Relaxed surfaces of NaNbO3 (P-1)

Miller indices refer to the conventional cell with roughly a = 5.0 Å, b = 7.9 Å, c = 14.0 Å, alpha = 79.9°, beta = 88.4°, gamma = 88.4°. A slab's termination, or an adsorbate's site, needn't be the most stable one. Unless it was free, the lattice is the bulk crystal's, which may come from another functional.

A (011) slab (16 Na, 16 Nb and 48 O atoms), relaxed in PBEsol with the first 30 atoms held:
80
Lattice="5.0147 0 0 -0.1532 14.8674 0 0 0 29.1429" pbc="T T F"
Nb 0.566 3.229 12.141
Nb -0.008 10.602 12.114
Nb 3.047 5.302 12.371
Nb 2.503 12.644 12.386
O 4.825 1.821 12.943
O 0.667 9.182 12.954
O 3.441 11.053 13.146
O 2.095 3.735 13.215
O 4.686 4.789 13.192
O 0.866 12.154 13.215
O 3.099 14.091 13.233
O 2.509 6.735 13.266
Na 0.313 14.589 13.672
Na 0.197 7.129 13.767
Na 2.496 9.259 14.38
Na 3.366 2.429 14.763
Na 0.65 4.559 15.376
Na 0.381 11.967 15.471
O 3.353 4.953 15.877
O 3.766 7.954 15.928
O 2.609 12.465 15.91
O 4.842 14.402 15.928
O 2.421 0.636 15.997
O 1.176 6.9 15.951
O 0.179 2.507 16.189
O 1.036 9.867 16.2
Nb 2.814 6.386 16.772
Nb 3.205 13.912 16.757
Nb 0.854 1.086 17.029
Nb 0.28 8.46 17.001
Na 0.28 9.182 8.143
Na 2.813 14.661 8.066
O 2.491 9.605 8.412
O 3.064 2.063 8.476
O 0.954 4.016 8.615
O 3.517 5.083 8.645
O 4.673 11.479 8.602
O 2.119 12.598 8.677
Na 0.29 1.813 8.756
O -0.058 14.458 8.757
O 0.718 7.075 8.891
Nb 2.598 3.553 9.398
Nb 3.035 10.986 9.407
Nb 0.086 5.577 9.606
Nb 0.514 13.006 9.661
Na 2.616 7.877 10.092
O 3.999 9.78 10.691
O 1.579 2.361 10.761
O 4.076 3.68 10.848
O 1.51 11.194 10.846
O 1.59 5.02 10.921
O 4.003 12.464 10.932
O 4.059 6.364 11.028
O 1.505 13.853 11.084
Na 3.084 0.867 11.598
Na 2.777 10.822 17.545
O 1.803 5.325 18.115
O 4.203 12.703 18.059
O 4.271 6.669 18.222
O 1.705 14.092 18.211
O 4.351 0.495 18.297
O 1.785 8.009 18.295
O 4.282 9.327 18.382
O 1.863 1.909 18.452
Na 3.245 3.812 19.05
Nb 0.761 6.112 19.537
Nb 0.18 13.551 19.482
Nb 2.826 0.702 19.736
Nb 3.264 8.136 19.745
O 0.128 4.613 20.252
Na 0.557 9.875 20.387
O 0.751 12.099 20.386
O 1.188 0.209 20.541
O 2.344 6.606 20.498
O 4.907 7.673 20.528
O 3.589 13.958 20.466
O 3.37 2.084 20.731
O 2.798 9.626 20.667
Na 0.566 2.507 21
Na 2.895 11.895 21.077

A (001) slab (8 Na, 8 Nb and 24 O atoms), relaxed in PBEsol with the first 14 atoms held:
40
Lattice="5.0147 0 0 0.2116 7.9124 0 0 0 28.3345" pbc="T T F"
O 3.294 3.306 11.964
O 2.037 0.382 12.113
Na 0.591 2.695 12.146
Nb 0.72 7.11 12.188
O 1.783 5.538 12.491
O 4.978 7.335 13.791
Na 3.307 1.338 13.899
Na 3.373 5.408 14.2
O 0.121 2.692 14.353
O 1.793 4.568 15.747
O 2.362 1.823 16.021
Nb 0.796 2.948 15.983
Na 0.619 7.237 16.012
O 3.405 6.645 16.313
O 0.896 5.12 7.516
Na 2.359 3.473 7.875
O 4.244 7.246 8.812
Nb 0.239 5.639 9.07
O 3.755 4.421 9.247
O 2.402 1.544 9.299
Na 5.057 2.199 9.403
O 1.743 6.634 10.062
O 1.166 4.073 10.158
Nb 2.971 0.145 10.274
Nb 2.767 4.685 10.989
O 4.582 0.741 11.126
O 4.242 6.099 11.234
O 4.93 1.359 17.041
O 4.301 3.913 16.978
Nb 2.812 5.322 17.332
Nb 3.28 1.915 17.817
O 1.82 3.368 18.144
O 1.158 5.917 18.093
O 2.669 0.543 18.745
Na 0.458 0.04 19.04
Nb 0.307 4.329 19.097
O 3.717 5.402 19.102
O 4.277 2.711 19.385
O 0.88 4.532 20.777
Na 3.019 4.031 20.901

A (01-1) slab (16 Na, 16 Nb and 48 O atoms), relaxed in PBEsol with the first 26 atoms held:
80
Lattice="5.0147 0 0 -0.5765 17.2534 0 0 0 28.0269" pbc="T T F"
O 0.613 0.716 11.958
O 4.406 9.39 12.014
O 0.443 4.456 12.346
Nb 2.08 5.419 12.33
O 3.898 13.138 12.392
Nb 2.259 14.107 12.401
O 3.232 15.852 12.618
O 1.064 7.15 12.682
Na -0.138 11.156 13.339
Na -0.043 2.435 13.367
Na 1.642 17.143 13.746
O 2.565 10.935 13.937
O 2.186 2.322 14.021
O 2.676 5.453 14.006
O 1.72 14.093 14.09
Na 2.643 7.886 14.281
Na -0.111 5.34 14.66
Na 4.423 13.872 14.688
O 3.798 0.625 15.345
O 1.053 9.176 15.409
Nb 2.026 10.922 15.626
O 0.387 11.891 15.635
Nb 2.782 2.356 15.696
O 4.419 3.319 15.681
O -0.121 15.638 16.013
O 4.249 7.059 16.069
Na -0.127 6.605 7.526
O 1.961 7.296 7.677
O 2.467 16.054 7.651
Na 4.412 0.551 8.168
O 3.621 5.417 8.992
Na 0.267 10.052 8.951
O 0.823 13.934 9.023
Nb 1.812 15.615 9.223
O 4.181 8.088 9.346
Nb 2.551 7.096 9.352
O 0.273 16.722 9.372
O 0.201 3.081 9.65
O 4.125 11.707 9.826
O 2.787 17.214 10.191
O 1.076 5.97 10.262
O 1.601 8.611 10.297
O 3.302 14.602 10.268
Nb 4.586 4.543 10.423
Nb -0.217 13.236 10.473
Na 2.029 1.885 10.639
Nb 4.298 16.546 11.168
O 3.008 3.948 11.347
Nb 0.048 7.918 11.27
O 3.542 6.58 11.408
Na 2.638 10.719 11.432
O 0.765 15.157 11.431
O 1.305 12.582 11.496
O 2.98 12.447 16.531
O 1.32 1.195 16.619
O 3.52 9.872 16.596
Na 1.647 14.31 16.595
O 1.854 3.827 16.68
Nb 4.237 17.11 16.757
Nb -0.013 8.482 16.859
Na 2.833 5.89 17.388
Nb 0.276 3.232 17.604
Nb 4.502 11.792 17.554
O 2.684 16.418 17.73
O 3.786 1.805 17.765
O 1.498 7.815 17.836
O 0.983 10.426 17.759
O 0.16 13.322 18.201
O 4.661 4.695 18.376
Nb 2.31 0.679 18.675
O 4.012 8.307 18.654
O 0.104 16.94 18.681
Nb 2.473 9.414 18.804
O 1.24 2.359 19.035
O 3.462 11.094 19.003
Na 4.019 14.977 19.076
Na 0.449 7.224 19.859
O 2.901 0.48 20.35
O 1.818 8.975 20.376
Na -0.026 1.17 20.501

A (1-12) slab (24 Na, 24 Nb and 72 O atoms), relaxed in PBEsol with the first 48 atoms held:
120
Lattice="9.4826 0 0 -3.306 16.7101 0 0 0 26.8811" pbc="T T F"
O 0.601 3.314 11.19
O 1.591 5.797 11.299
O 4.658 14.159 11.305
O 2.131 8.746 11.651
O 2.855 0.903 11.77
O 3.394 3.852 12.123
O 6.504 12.201 12.116
O 4.384 6.335 12.231
O 1.81 14.339 12.336
Na 7.546 6.2 12.446
Nb 6.329 14.558 12.411
Na 4.268 8.684 12.552
Na 1.869 10.792 12.57
Nb -0.97 12.174 12.64
Na 6.913 0.093 12.69
O 6.1 16.308 12.689
Nb 1.217 4.366 12.773
O -1.161 10.183 12.849
O 5.342 1.853 12.853
O 4.031 11.778 12.932
O -1.322 14.146 12.885
Nb 3.441 2.014 13.036
O 6.122 4.511 13.138
O 7.963 2.207 13.337
O -0.214 5.089 13.544
O 1.627 2.785 13.743
Nb 4.309 5.283 13.845
O 0.412 12.228 13.949
O 2.407 5.444 14.028
O 5.766 9.86 13.997
O 5.604 13.823 14.032
Nb 6.533 2.93 14.108
Na 0.836 7.204 14.191
O 7.826 7.698 14.192
Nb 5.413 11.833 14.241
Na 2.575 13.215 14.311
Na 0.176 15.322 14.329
Na 0.203 1.096 14.435
Nb 7.597 9.448 14.47
O 2.633 9.667 14.545
O 3.365 0.961 14.65
O 4.355 3.444 14.758
O -2.061 11.805 14.765
O 4.895 6.393 15.111
O 2.312 15.26 15.23
O 6.158 1.499 15.582
O -0.215 9.847 15.576
O 7.148 3.982 15.691
Na 7.707 3.309 7.816
O 7.422 7.092 7.803
O -2.433 14.387 7.793
O 0.429 3.078 8.159
O 6.464 1.47 8.328
O 4.01 14.823 8.454
O 0.923 6.046 8.769
Na 4.496 2.462 9.023
Na -0.6 13.297 9.023
Nb 5.932 14.426 9.129
Nb 3.821 16.613 9.058
Nb -1.028 6.755 9.185
Nb 0.824 4.231 9.426
Na 5.566 8.134 9.366
O 5.7 12.531 9.418
O 5.606 16.656 9.442
O 2.814 4.066 9.487
O 0.342 8.304 9.585
O 1.225 14.444 9.595
O 8.355 4.844 9.654
O 3.555 6.905 9.713
O 5.452 4.443 10.08
Nb 1.83 7.492 10.393
O 3.019 12.259 10.501
O -2.287 14.7 10.538
Nb 3.924 5.152 10.623
O 7.478 7.46 10.577
O 2.959 16.3 10.65
Na -1.114 9.66 10.699
O 5.007 10.038 10.705
Nb 2.591 14.159 10.736
Na 0.698 0.979 11.004
Nb 4.83 11.801 10.986
O -0.234 11.998 11.026
Na 7.304 3.502 11.153
Na -0.149 15.393 11.196
Na 0.445 3.794 15.728
Na 4.592 8.613 15.685
Na 7.052 6.317 15.878
O 4.678 12.008 15.855
Nb -0.386 12.206 15.895
Nb 1.852 9.848 16.145
O 1.484 7.706 16.231
O -0.564 13.969 16.176
Na 5.557 14.346 16.182
Nb 3.825 2.144 16.258
O 6.73 9.306 16.343
O -3.035 16.547 16.304
O 1.425 11.747 16.38
Nb 2.613 16.514 16.489
O 2.297 2.853 16.801
O 4.194 0.391 17.168
O 8.876 2.452 17.227
O 3.218 9.562 17.286
O 4.101 15.702 17.296
O 4.935 3.23 17.394
O -1.163 7.35 17.439
Nb 6.926 3.066 17.455
O -1.257 11.476 17.463
Na -1.123 15.873 17.515
Nb 8.777 0.541 17.696
Nb 0.623 7.393 17.823
Nb -1.489 9.58 17.752
Na 3.253 4.834 17.858
Na 5.044 10.709 17.858
O 6.826 1.25 18.112
O 0.433 9.183 18.427
O 1.285 5.826 18.553
O 7.321 4.218 18.722
O 0.328 0.204 19.078
Na 0.042 3.987 19.066
O 6.876 9.619 19.088

A (120) slab (32 Na, 32 Nb and 96 O atoms), relaxed in PBEsol with the first 68 atoms held:
160
Lattice="12.6092 0 0 1.2355 13.9772 0 0 0 26.8368" pbc="T T F"
O 2.219 2.313 11.11
Na 2.6 11.263 11.346
O 5.16 4.617 11.36
O 6.572 7.285 11.364
Na 9.007 11.571 11.362
Nb 12.075 13.304 11.377
Nb 8.623 7.663 11.49
Nb 4.795 6.323 11.73
Na 6.041 13.401 11.738
Nb 1.349 0.631 11.809
O 9.557 2.794 11.753
O 12.1 4.118 11.811
O 2.87 6.376 11.83
Na 11.528 6.364 11.806
Nb 8.252 1.273 11.917
O 7.966 9.505 11.897
Na 11.917 9.518 11.921
O 11.345 11.764 11.916
Na 4.795 2.48 11.988
Nb 6.041 9.558 11.997
O 1.279 13.088 11.973
Nb 2.213 8.218 12.236
Nb 11.37 2.578 12.349
Na 1.83 4.311 12.364
Na 8.237 4.619 12.38
O 4.264 8.596 12.362
O 5.676 11.264 12.366
O 8.617 13.568 12.616
O 3.857 13.728 12.674
O 10.31 0.529 12.942
O 13.179 7.552 12.913
O 8.988 6.856 13.033
O 0.432 1.626 13.149
O 1.897 9.982 13.206
O 5.035 6.375 13.631
O 5.264 0.754 13.688
O 10.553 9.502 13.804
O 7.995 1.851 13.895
O 6.362 8.806 13.924
O 3.074 2.629 14.163
O 10.923 2.789 14.22
O 1.255 5.093 14.471
O 2.667 7.761 14.475
Na 11.304 11.739 14.457
Na 5.102 12.047 14.473
Nb 8.17 13.78 14.488
Nb 4.718 8.139 14.601
Nb 0.891 6.799 14.84
Na 2.136 13.877 14.848
Nb 10.053 1.107 14.92
O 5.652 3.27 14.864
O 8.196 4.594 14.921
Na 7.624 6.84 14.916
O 11.574 6.852 14.94
Nb 4.348 1.749 15.028
O 4.062 9.981 15.007
Na 8.012 9.994 15.031
O 7.441 12.24 15.026
Na 0.891 2.956 15.099
Nb 2.137 10.035 15.107
O 9.984 13.564 15.084
Nb 10.918 8.694 15.346
Nb 7.466 3.054 15.459
Na 10.534 4.787 15.474
Na 4.332 5.095 15.491
O 12.969 9.072 15.472
O 1.772 11.74 15.477
O 3.478 0.067 15.727
O 12.213 5.896 6.88
O 1.753 13.757 7.445
O 5.556 8.642 7.611
Na 11.654 3.929 7.705
O 6.529 0.908 7.77
O 3.135 1.035 7.839
O 1.531 7.822 7.827
O 5.176 12.69 7.805
O 9.947 7.354 7.873
O 10.691 1.536 7.975
Nb 12.42 7.258 8.018
O 9.283 4.408 8.075
Nb 3.343 13.044 8.249
O 11.601 9.264 8.287
Na 8.527 2.246 8.372
O 6.9 6.045 8.403
Na 3.237 9.085 8.415
Na 13.148 10.962 8.457
Nb 5.037 0.307 8.589
Nb 8.782 6.018 8.623
Na 6.52 10.989 8.55
O 2.806 11.356 8.626
O 0.737 2.288 8.675
Nb 12.087 0.814 8.771
O 3.142 3.981 8.816
Na 9.213 13.154 8.768
O 9.204 10.767 8.882
Nb 9.883 9.097 8.97
Na 5.358 4.329 9.081
Nb 6.07 7.812 9.066
Nb 2.63 2.322 9.206
Na 2.292 6.115 9.27
O 8.067 8.19 9.34
O 12.592 13.048 9.515
O 12.419 6.496 9.669
O 4.529 6.931 9.744
O 7.026 13.022 9.698
O 4.461 1.599 9.879
O 3.018 13.873 9.916
O 5.737 9.505 10.117
O 9.024 5.958 10.512
O 9.117 0.194 10.581
O 1.836 9.029 10.696
O 11.898 1.315 10.771
O 10.249 8.548 10.79
O 6.974 2.149 11.08
O 11.332 0.231 15.757
O 9.292 7.809 16.047
O 6.408 1.065 16.066
O 5.096 7.328 16.14
O 9.189 2.186 16.256
O 10.517 10.399 16.325
O 1.195 6.852 16.72
O 3.914 2.484 16.921
O 1.235 0.781 16.958
O 12.515 3.336 17.139
O 2.403 9.426 17.093
O 7.122 9.861 17.168
O 6.949 3.31 17.322
O 11.473 8.168 17.497
Nb 3.066 0.058 17.631
Na 4.64 10.242 17.567
Nb 0.862 8.545 17.77
Na 1.574 12.028 17.756
Nb 9.658 7.26 17.867
O 10.337 5.59 17.955
O 3.789 12.376 18.021
Nb 6.219 1.566 18.066
Na 10.327 3.204 18.069
O 4.959 0.092 18.162
Nb 0.659 2.073 18.248
O 4.125 5.002 18.211
Nb 10.759 10.339 18.214
Na 13.021 5.368 18.287
Na 6.393 5.396 18.38
Na 3.694 7.273 18.422
O 12.64 10.312 18.434
Na 9.778 0.134 18.464
O 7.939 7.093 18.55
Nb 3.588 3.314 18.588
Nb 7.121 9.1 18.819
O 10.258 11.949 18.761
O 7.614 0.844 18.862
O 2.561 1.345 18.998
O 1.756 3.667 19.032
O 5.4 8.535 19.01
O 9.594 9.004 18.964
O 11.776 1.472 19.067
Na 7.887 12.429 19.131
O 1.375 7.715 19.226
O 5.179 2.601 19.392
O 7.328 10.462 19.957

A (211) slab (40 Na, 40 Nb and 120 O atoms), relaxed in PBEsol with the first 72 atoms held:
200
Lattice="14.8682 0 0 5.8914 15.3882 0 0 0 26.8124" pbc="T T F"
Nb 8.193 5.674 11.223
O 14.102 4.817 11.429
Na 5.247 6.884 11.472
Nb 5.692 13.742 11.604
Nb 15.54 5.827 11.666
Na 11.578 3.756 11.77
Na 16.656 12.091 11.767
Na 9.198 12.239 11.924
O 14.608 13.013 11.998
O 5.332 2.162 12.089
O 6.753 5.045 12.056
O 11.068 7.725 12.137
O 9.38 9.939 12.122
O 14.452 7.43 12.202
O 8.407 7.504 12.209
O 17.115 7.583 12.193
O 18.772 15.187 12.223
O 6.565 15.34 12.214
O 12.611 15.267 12.208
O 9.795 5.22 12.327
O 11.638 12.831 12.294
O 9.949 15.046 12.28
O 8.373 2.337 12.36
O 6.41 9.758 12.418
Na 11.82 10.532 12.493
Na 3.548 3.626 12.647
Na 4.362 10.679 12.649
Nb 14.454 1.555 12.75
Nb 15.326 9.029 12.813
Na 9.88 0.498 12.945
O 1.024 2.565 12.987
Nb 6.933 1.708 13.193
Nb 7.837 9.149 13.297
O 13.927 10.021 13.313
O 16.895 10.291 13.344
O 12.897 2.647 13.427
O 5.201 13.167 13.386
O 16.071 5.523 13.469
O 4.171 5.793 13.5
Nb 10.261 6.665 13.516
Nb 11.165 14.107 13.619
O 17.074 13.25 13.825
Na 8.218 15.316 13.868
Nb 2.772 6.786 14
Nb 18.512 14.259 14.062
Na 13.736 5.136 14.163
Na 14.55 12.189 14.166
Na 6.278 5.283 14.32
O 11.688 6.057 14.394
O 8.149 0.769 14.533
O 6.46 2.983 14.518
O 8.303 10.595 14.485
O 9.725 13.477 14.452
O 5.487 0.548 14.605
O 11.533 0.474 14.598
O 14.195 0.627 14.589
O 15.852 8.231 14.619
O 9.691 8.311 14.604
O 3.646 8.384 14.61
O 8.718 5.875 14.69
O 7.03 8.09 14.676
O 12.766 13.652 14.723
O 3.49 2.802 14.814
O 11.345 10.77 14.756
Na 8.9 3.576 14.889
Na 1.442 3.723 15.045
Na 6.52 12.058 15.043
Nb 17.426 9.988 15.147
Nb 12.406 2.073 15.209
Na 12.851 8.93 15.341
O 18.864 10.997 15.383
Nb 9.905 10.14 15.589
O 16.638 6.191 7.35
O 0.906 0.418 7.398
O 14.086 8.148 7.435
O 11.602 11.264 7.387
O 19.154 13.851 7.426
O 9.054 6.577 7.508
O 11.994 14.192 7.491
O 8.357 0.754 7.635
O 10.126 3.756 7.59
O 6.487 8.211 7.564
Na 11.994 9.13 7.662
Na 4.494 9.189 7.746
Na 2.586 2.038 7.839
Nb 15.629 7.576 8.11
Nb 20.076 15.36 8.069
Na 15.828 14.366 8.307
O 3.909 4.141 8.527
O 4.762 11.264 8.525
Nb 11.388 12.605 8.519
Nb 6.966 0.129 8.562
O 13.076 1.41 8.6
O 16.014 3.748 8.641
Nb 10.054 5.211 8.57
Nb 7.808 7.6 8.568
O 16.758 9.029 8.558
O 16.86 12.143 8.829
Nb 2.421 5.037 8.904
Na 13.63 3.814 9.032
Nb 18.586 12.653 8.97
Na 9.343 2.241 9.133
O 9.697 12.557 9.123
O 11.767 5.33 9.219
Na 14.983 10.874 9.238
O 6.087 1.592 9.384
Na 6.027 3.903 9.484
O 8.362 9.153 9.529
Na 8.241 14.239 9.457
O 3.252 6.909 9.65
O 17.674 14.622 9.601
O 6.889 6.514 9.839
O 15.381 6.81 9.799
O 12.819 12.186 9.847
O 14.079 14.712 9.824
O 20.457 14.703 9.776
O 8.737 4.402 9.856
O 11.354 9.2 9.901
O 3.268 1.115 10
O 9.528 6.88 10
O 11.453 14.522 10.004
Na 6.498 10.603 10.098
Nb 12.41 0.732 10.437
Nb 17.452 8.483 10.41
Na 1.416 2.479 10.555
Na 12.664 6.988 10.6
O 4.06 9.398 10.708
O 10.982 1.728 10.805
Nb 9.892 8.652 10.773
Nb 4.815 0.714 10.87
O 2.156 4.811 10.89
O 19.047 12.631 10.892
O 13.979 1.93 10.963
O 15.843 9.612 11.034
O 7.107 12.741 11.156
Nb 13.135 13.591 11.157
Nb 4.963 2.224 15.655
O 10.991 3.074 15.656
O 17.124 6.203 15.779
O 18.988 13.885 15.849
O 13.919 3.184 15.92
O 15.942 11.003 15.923
Nb 13.283 15.1 15.942
Nb 8.206 7.162 16.039
O 7.116 14.087 16.008
O 14.038 6.417 16.105
Na 5.434 8.827 16.213
Na 16.682 13.336 16.257
Nb 15.514 7.332 16.403
Nb 20.556 15.083 16.375
Na 11.6 5.212 16.714
O 6.645 1.292 16.808
O 8.57 8.935 16.812
O 14.83 14.699 16.813
O 6.744 6.615 16.912
O 4.019 1.102 16.988
O 12.509 1.111 17.036
O 5.279 3.628 16.966
O 17.585 9.004 17.014
O 11.209 9.301 16.974
O 9.361 11.412 16.957
O 15.293 1.193 17.212
O 14.846 8.905 17.163
O 9.736 6.661 17.284
Na 12.071 11.911 17.328
Na 9.857 1.575 17.355
O 12.011 14.222 17.428
Na 3.115 4.94 17.574
O 6.331 10.484 17.593
O 8.401 3.257 17.69
Na 8.755 13.573 17.679
Nb 14.381 3.162 17.842
Na 19.336 12.001 17.781
Nb 15.677 10.778 17.908
O 16.106 3.672 17.984
Nb 10.29 8.215 18.244
Nb 8.044 10.603 18.242
O 16.953 12.066 18.171
O 19.89 14.405 18.212
Nb 5.241 0.297 18.251
Nb 6.711 3.21 18.293
O 13.336 4.55 18.287
O 16.208 6.785 18.254
O 14.189 11.674 18.285
Na 2.27 1.449 18.505
Nb 12.89 0.454 18.743
Nb 17.337 8.239 18.702
Na 15.512 13.776 18.973
Na 13.604 6.625 19.066
Na 6.104 6.685 19.15
O 11.611 7.604 19.248
O 7.972 12.059 19.222
O 9.741 15.061 19.178
O 6.104 1.623 19.321
O 9.044 9.237 19.304
O 11.301 0.008 19.414
O 13.812 1.964 19.386
O 6.496 4.55 19.426
O 4.012 7.667 19.377
O 16.328 9.624 19.463

A (11-2) slab (24 Na, 24 Nb and 72 O atoms), relaxed in PBEsol with the first 48 atoms held:
120
Lattice="9.2561 0 0 -3.3235 17.1391 0 0 0 26.3155" pbc="T T F"
O 0.318 4.054 11.024
O 3.274 12.62 11.004
Na 1.599 8.844 11.085
O -0.796 8.908 11.352
O 8.9 1.239 11.507
Na 6.505 1.302 11.775
O 7.785 6.092 11.836
O 6.084 12.47 11.943
O 1.506 14.666 11.856
Na 3.936 3.672 12.042
O 6.663 3.677 11.994
Nb 1.676 12.285 12.249
Na 6 16.286 12.411
Nb 0.771 5.462 12.482
Nb -0.484 14.692 12.49
O 4.015 15.097 12.493
O 5.981 8.228 12.624
O 1.807 10.551 12.641
O -0.366 16.725 12.561
Nb -1.381 7.928 12.728
Na 5.044 10.37 12.653
O -0.098 12.763 12.836
O 5.091 5.587 12.927
O 3.288 7.883 13.043
O 2.214 4.8 13.272
O 0.411 7.096 13.389
O 2.276 17.059 13.48
Nb 6.882 4.755 13.587
O 3.694 2.132 13.674
Na 0.458 2.313 13.662
O -0.479 4.454 13.692
Nb 4.731 7.221 13.834
O 2.543 13.097 13.754
O -1.837 14.725 13.822
Nb 2.662 15.13 13.825
Na 5.434 13.536 13.904
Nb 3.825 0.398 14.066
O -1.161 9.006 14.321
Na 1.566 9.011 14.274
O 8.673 0.213 14.372
O 6.972 6.591 14.48
Na -1.003 11.381 14.54
O 0.672 15.156 14.459
O 5.858 11.444 14.808
O 6.298 3.775 14.963
Na 3.902 3.839 15.231
O 2.228 0.063 15.312
O 5.183 8.629 15.291
O 3.949 2.545 7.554
O 0.988 12.135 7.631
Na 4.127 6.341 7.864
O 1.832 6.507 7.895
O 4.948 8.458 8.3
O 4.034 11.871 8.389
O 1.043 3.628 8.542
Na 5.799 1.511 8.722
Nb 4.223 10.03 8.932
Na -0.702 13.504 8.893
Nb 2.995 2.846 9.008
Nb 2.058 12.207 9.002
O 2.157 14.158 9.13
Nb 1.221 5.458 9.158
O -0.762 5.761 9.229
Na 7.028 7.816 9.273
O 2.436 10.002 9.344
O 6.75 12.277 9.255
O 1.584 1.407 9.525
O 7.595 2.96 9.484
O 3.092 4.703 9.612
O 5.807 5.559 9.746
O 4.876 14.498 10.001
Nb 0.07 2.356 10.157
O 2.88 16.729 10.183
O 4.106 2.126 10.288
Nb 7.279 4.768 10.338
Nb 5.341 12.628 10.309
O 0.769 12.06 10.404
Na -0.124 17.063 10.399
O 5.107 10.397 10.478
Nb 3.111 14.985 10.588
O 1.478 6.416 10.889
O -1.205 14.792 10.86
Na 3.933 6.392 10.963
Na -1.263 11.285 11.018
Na 6.765 1.398 15.298
Na 1.568 6.291 15.352
O 4.023 6.267 15.426
O 3.383 15.03 15.455
Nb -0.933 14.837 15.728
O 0.394 2.286 15.837
O 4.733 0.623 15.911
Na 2.302 12.759 15.916
Nb 0.16 0.055 16.007
Nb 7.479 7.915 15.978
O 1.396 10.557 16.028
O -0.702 13.093 16.132
Nb 5.432 10.327 16.159
O -2.698 15.324 16.314
O -0.305 7.124 16.569
O 2.409 7.98 16.703
O 7.162 9.723 16.831
O 3.918 11.276 16.79
O 3.066 2.681 16.972
Na 7.73 4.867 17.042
O 8.007 0.406 17.06
O 6.263 6.922 17.086
Nb 4.281 7.225 17.157
O 0.021 15.664 17.185
Nb 3.444 0.476 17.314
Nb 2.507 9.837 17.307
Nb 1.279 2.653 17.384
Na 2.88 16.318 17.423
Na -0.297 11.172 17.594
O 4.459 9.055 17.773
O 1.467 0.812 17.926
O 0.553 4.225 18.015
O 3.67 6.176 18.421
Na 1.375 6.342 18.452
O 4.513 0.548 18.685
O 1.552 10.138 18.761

A (1-11) slab (24 Na, 24 Nb and 72 O atoms), relaxed in PBEsol with the first 46 atoms held:
120
Lattice="9.4826 0 0 -0.5422 14.7676 0 0 0 27.447" pbc="T T F"
O 3.365 2.839 11.614
O 1.603 9.905 11.618
Na 7.031 8.378 11.68
Na 3.482 0.48 11.853
O 7.148 6.019 11.918
O 8.368 13.72 11.915
Na 0.828 5.938 12.159
O 3.176 12.15 12.208
Na 5.338 13.194 12.329
O 6.158 3.58 12.395
Nb 8.177 11.834 12.584
O 5.618 0.63 12.743
O 8.529 9.86 12.809
Nb 3.98 4.232 12.907
O 0.703 11.931 13.1
O 8.886 4.458 13.228
Nb 0.878 9.57 13.365
O 5.397 9.8 13.387
O 2.55 5.115 13.487
O 1.107 7.803 13.505
O 8.106 1.807 13.573
Na 3.6 7.323 13.62
Nb 6.204 2.006 13.713
Nb 7.072 5.374 13.734
Na 0.194 0.058 13.827
O 5.171 5.573 13.874
O 2.145 14.345 13.942
O 1.245 2.265 13.96
O 7.338 12.347 14.06
Nb 2.374 12.578 14.082
O 4.391 2.922 14.22
O 2.549 10.217 14.347
Nb 9.296 3.149 14.54
O 4.205 12.288 14.638
O 7.658 6.75 14.704
Nb 4.558 10.313 14.863
O 7.119 3.8 15.052
Na 7.396 8.953 15.118
O 0.076 9.998 15.239
Na 2.967 1.443 15.288
O 6.129 1.361 15.529
O 4.367 8.428 15.533
Na 0.313 6.9 15.594
O 0.429 4.542 15.833
O 1.649 12.243 15.829
Na 5.703 13.77 15.767
O 4.71 13.78 7.201
O 0.551 5.733 7.501
O 7.33 0.617 8.402
Na 8.79 2.291 8.416
Na 8.217 7.03 8.53
O 6.251 11.581 8.47
Nb 5.963 13.747 8.452
Na 3.007 14.406 8.505
O 3.577 4.991 8.633
O 3.107 1.844 8.819
O 8.205 13.112 8.839
Nb 1.585 5.797 8.93
O 2.914 7.381 8.971
O 8.246 9.498 9.102
Na 4.57 10.155 9.069
O 6.259 5.857 9.219
O 2.616 11.123 9.394
Nb 7.728 11.173 9.503
Na 1.181 8.93 9.584
Nb 3.415 3.335 9.697
Nb 4.522 6.647 9.717
O 5.394 3.296 9.86
O 1.587 4.114 9.937
O 5.011 13.934 10.026
O 0.223 1.012 10.107
O 8.148 3.718 10.143
O 0.525 6.777 10.069
O 5.218 8.239 10.179
Nb -0.292 14.01 10.23
Na 6.415 1.288 10.387
O 1.572 13.693 10.385
Nb 6.652 4.528 10.6
O -0.1 11.704 10.569
Nb 1.902 11.702 10.906
O 6.861 11.342 11.227
O 4.287 5.573 11.26
Na 0.416 2.86 11.436
Na 3.379 4.52 16.011
O 8.99 1.808 16.187
O 5.874 10.805 16.22
Nb 1.35 10.445 16.541
Nb 6.625 2.852 16.847
O 3.352 10.444 16.878
Na 6.862 6.093 17.06
O 1.68 8.455 17.062
Nb 3.544 8.138 17.217
O 5.129 3.663 17.304
O 3.571 6.369 17.34
O 7.517 13.909 17.268
O 3.269 0.603 17.378
O 7.724 8.213 17.421
O 2.207 3.266 17.51
O 7.883 4.084 17.587
Nb 8.755 0.733 17.73
Nb 0.379 4.045 17.75
Nb 5.007 10.975 17.944
Na 2.071 13.217 17.863
O 0.637 11.025 18.054
O 7.018 1.523 18.228
O 4.489 12.649 18.345
Na 8.165 11.993 18.378
O 0.88 -0.001 18.476
Nb 2.209 1.583 18.517
O 0.687 5.536 18.628
O 4.53 9.036 18.608
O 0.217 2.389 18.814
Na 5.06 0.35 18.917
Na 0.245 7.742 18.942
Na 4.487 5.09 19.031
O 5.947 6.764 19.045
Nb 6.771 8.4 18.995
O 6.484 10.567 18.977
O 3.243 1.647 19.946
O 8.024 8.368 20.246
